Relaxed point defects in ScZr3N4 (Pm-3m)

Each is one defect in a periodic cell, named by the atoms that it adds and removes. Nearby atoms may have rearranged, and its site needn't be the most stable one. Unless it was free, the lattice is the bulk crystal's, which may come from another functional.

Cu in place of one Sc atom (CuN36Sc8Zr27), relaxed in r2SCAN:
72
Lattice="0 9.1257 4.5628 9.1257 -4.5628 0 4.5628 0 -9.1257" pbc="T T T"
Cu 4.842 0.274 -8.851
Zr 9.128 -2.283 -6.861
N 11.413 -2.287 -6.851
Zr 4.562 2.269 -6.851
N 4.559 -0.01 -6.772
Zr 6.845 -0.004 -6.847
N 9.127 -0.001 -6.844
Zr 11.418 -0.004 -6.843
N 6.844 2.279 -6.848
N 9.126 -2.283 -4.565
Zr 11.404 -2.3 -4.564
N 6.847 -0.005 -4.566
Sc 9.131 -0.003 -4.563
N 11.404 -0.001 -4.567
N 4.559 2.269 -4.566
Zr 6.837 2.269 -4.564
N 9.129 2.278 -4.567
Zr 11.438 2.31 -4.569
Sc 4.557 4.532 -4.562
N 6.833 4.564 -4.567
Sc 9.094 4.561 -4.569
N 11.312 4.556 -4.573
N 4.554 6.75 -4.57
Zr 6.803 6.864 -4.566
Sc 4.564 -0.006 -4.539
N 6.847 -2.288 -2.279
Zr 9.127 -2.316 -2.267
Zr 2.246 -0.001 -2.259
N 4.558 -0.006 -2.277
Zr 6.86 -0.006 -2.276
N 9.129 -0.006 -2.283
Zr 11.406 -0.002 -2.287
N 2.277 2.275 -2.279
Zr 4.561 2.271 -2.272
N 6.846 2.278 -2.281
Zr 9.128 2.287 -2.301
N 11.411 2.284 -2.289
N 4.56 4.564 -2.282
Zr 6.83 4.564 -2.293
N 9.126 4.563 -2.296
Zr 11.426 4.561 -2.325
N 6.84 6.848 -2.287
Zr 4.559 6.859 -2.316
Zr 6.869 -2.317 -0.005
N 9.125 -2.208 -0.007
N 2.358 -0.006 -0.003
Sc 4.59 0 0
N 6.85 -0.005 0.002
Sc 9.127 0.025 -0.002
Zr 2.281 2.279 -0.002
N 4.563 2.282 0.002
Zr 6.851 2.295 -0.001
N 9.128 2.284 -0.004
N 2.283 4.563 -0.001
Sc 4.564 4.567 0
N 6.843 4.563 -0.002
Sc 9.124 4.56 -0.035
N 11.407 4.561 -0.006
N 4.562 6.843 -0.005
Zr 6.843 6.839 -0.001
Zr 2.284 6.856 -0.002
N 9.12 4.558 2.184
N 9.125 -0.001 2.279
Zr 4.564 2.285 2.283
N 6.849 2.284 2.282
Zr 9.124 2.317 2.311
Zr 2.267 4.565 2.281
N 4.563 4.565 2.277
Zr 6.874 4.563 2.309
N 2.277 6.849 2.282
Zr 4.56 6.841 2.295
N 4.559 6.844 4.561

Cu in place of one Zr atom (CuN36Sc9Zr26), relaxed in r2SCAN:
72
Lattice="0 9.1257 4.5628 9.1257 -4.5628 0 4.5628 0 -9.1257" pbc="T T T"
Sc 4.563 0.043 -9.09
Zr 9.081 -2.282 -6.853
N 11.345 -2.29 -6.858
Zr 6.795 0.02 -6.85
N 4.556 -0.095 -6.85
N 9.125 -0.001 -6.848
Zr 11.438 -0.033 -6.847
N 6.889 2.273 -6.849
Cu 4.774 2.59 -6.534
N 9.132 -2.282 -4.593
Zr 11.431 -2.283 -4.602
N 2.293 0.006 -4.576
Sc 4.558 0.024 -4.6
N 6.833 0.007 -4.573
Sc 9.13 0 -4.583
N 11.421 -0.008 -4.575
Zr 6.838 2.273 -4.572
N 9.118 2.282 -4.569
Zr 11.415 2.278 -4.56
Sc 4.561 4.543 -4.574
N 6.839 4.556 -4.568
Sc 9.13 4.565 -4.562
N 11.42 4.569 -4.56
N 4.563 6.841 -4.565
Zr 6.834 6.848 -4.568
N 4.561 2.27 -4.488
N 6.851 -2.28 -2.277
Zr 9.128 -2.284 -2.325
Zr 2.289 0.007 -2.283
N 4.568 -0.003 -2.282
Zr 6.845 -0.004 -2.284
N 9.123 -0.001 -2.288
Zr 11.401 -0.014 -2.284
N 2.282 2.279 -2.288
N 6.842 2.275 -2.292
Zr 9.132 2.28 -2.282
N 11.413 2.288 -2.282
N 4.561 4.54 -2.281
Zr 6.838 4.551 -2.283
N 9.135 4.566 -2.287
Zr 11.447 4.59 -2.289
Zr 4.561 6.805 -2.283
N 6.818 6.849 -2.286
Zr 4.56 2.276 -2.246
N 9.122 -2.285 -0.099
N 4.572 -2.283 0.001
Zr 6.887 -2.28 0.023
N 2.268 0.006 0.005
Sc 4.558 -0.005 0.014
N 6.857 -0.01 0.005
Sc 9.133 -0.039 0.021
Zr 2.238 2.276 0.022
N 4.555 2.274 0.014
Zr 6.86 2.274 0.002
N 9.132 2.28 -0.002
Sc 4.555 4.55 0.012
N 2.272 4.553 0.008
N 6.846 4.56 -0.001
Sc 9.135 4.569 -0.022
Zr 2.281 6.842 -0.005
N 4.56 6.84 0
Zr 6.833 6.846 -0.009
N 9.124 0.072 2.273
Zr 4.605 2.28 2.279
N 6.866 2.27 2.282
Zr 9.126 2.315 2.282
Zr 2.275 4.553 2.28
N 4.557 4.557 2.284
Zr 6.851 4.572 2.279
N 9.127 4.571 2.272
N 2.277 6.835 2.277
Zr 4.565 6.845 2.282

Cu in place of one N atom (CuN35Sc9Zr27), relaxed in r2SCAN:
72
Lattice="0 9.1257 4.5628 9.1257 -4.5628 0 4.5628 0 -9.1257" pbc="T T T"
Zr 9.106 -2.266 -6.868
Zr 4.586 2.256 -6.867
Zr 9.103 2.26 -6.857
N 11.412 -2.273 -6.839
N 4.53 0.002 -6.809
N 9.163 -0.005 -6.803
Zr 11.413 0.012 -6.842
N 6.841 2.309 -6.816
N 4.565 4.558 -6.838
Zr 6.848 -0.004 -6.707
N 9.126 -2.281 -4.563
Zr 11.403 -2.276 -4.564
Sc 4.563 0 -4.563
Sc 9.139 -0.005 -4.556
N 11.409 -0.006 -4.561
N 4.556 2.281 -4.566
Zr 6.847 2.273 -4.556
N 9.122 2.274 -4.563
Zr 11.398 2.278 -4.569
N 6.839 4.511 -4.558
Sc 4.55 4.555 -4.564
Sc 9.132 4.554 -4.567
N 11.376 4.561 -4.569
Sc 13.549 4.561 -4.57
Zr 6.841 6.713 -4.56
N 4.526 6.803 -4.566
N 9.154 6.808 -4.565
N 6.852 -0.006 -4.509
Zr 2.278 0.004 -2.418
N 6.839 -2.29 -2.287
Zr 9.145 -2.296 -2.258
N 4.596 -0.002 -2.316
Zr 6.856 0.003 -2.27
N 9.135 -0.002 -2.281
Zr 11.408 0.006 -2.291
N 2.286 2.314 -2.311
Zr 4.551 2.256 -2.26
N 6.839 2.286 -2.277
Zr 9.126 2.281 -2.281
N 11.412 2.276 -2.286
N 4.563 4.563 -2.281
Zr 6.843 4.557 -2.272
N 9.117 4.565 -2.282
Zr 11.395 4.56 -2.293
N 6.839 6.811 -2.252
Zr 4.574 6.87 -2.303
N 11.399 4.569 -0.054
Zr 6.844 -2.281 0
N 9.097 -2.245 0.002
Cu 2.281 0 0
Sc 4.702 0.002 0.007
N 6.876 0.002 0.006
Sc 9.119 0.009 0.004
N 4.6 2.322 0.003
Zr 6.854 2.285 0.006
N 9.129 2.289 0
Zr 2.285 2.413 -0.003
N 2.286 4.615 -0.005
Sc 4.576 4.571 0.001
N 6.842 4.569 -0.002
Sc 9.112 4.568 -0.007
N 4.569 6.845 0.003
Zr 6.848 6.839 0.001
Zr 2.278 6.853 -0.007
N 9.088 4.568 2.24
N 6.844 2.281 2.281
Zr 9.149 2.303 2.295
Zr 2.281 4.563 2.281
N 4.561 4.568 2.275
Zr 6.838 4.551 2.279
N 2.285 6.816 2.253
Zr 4.539 6.869 2.304
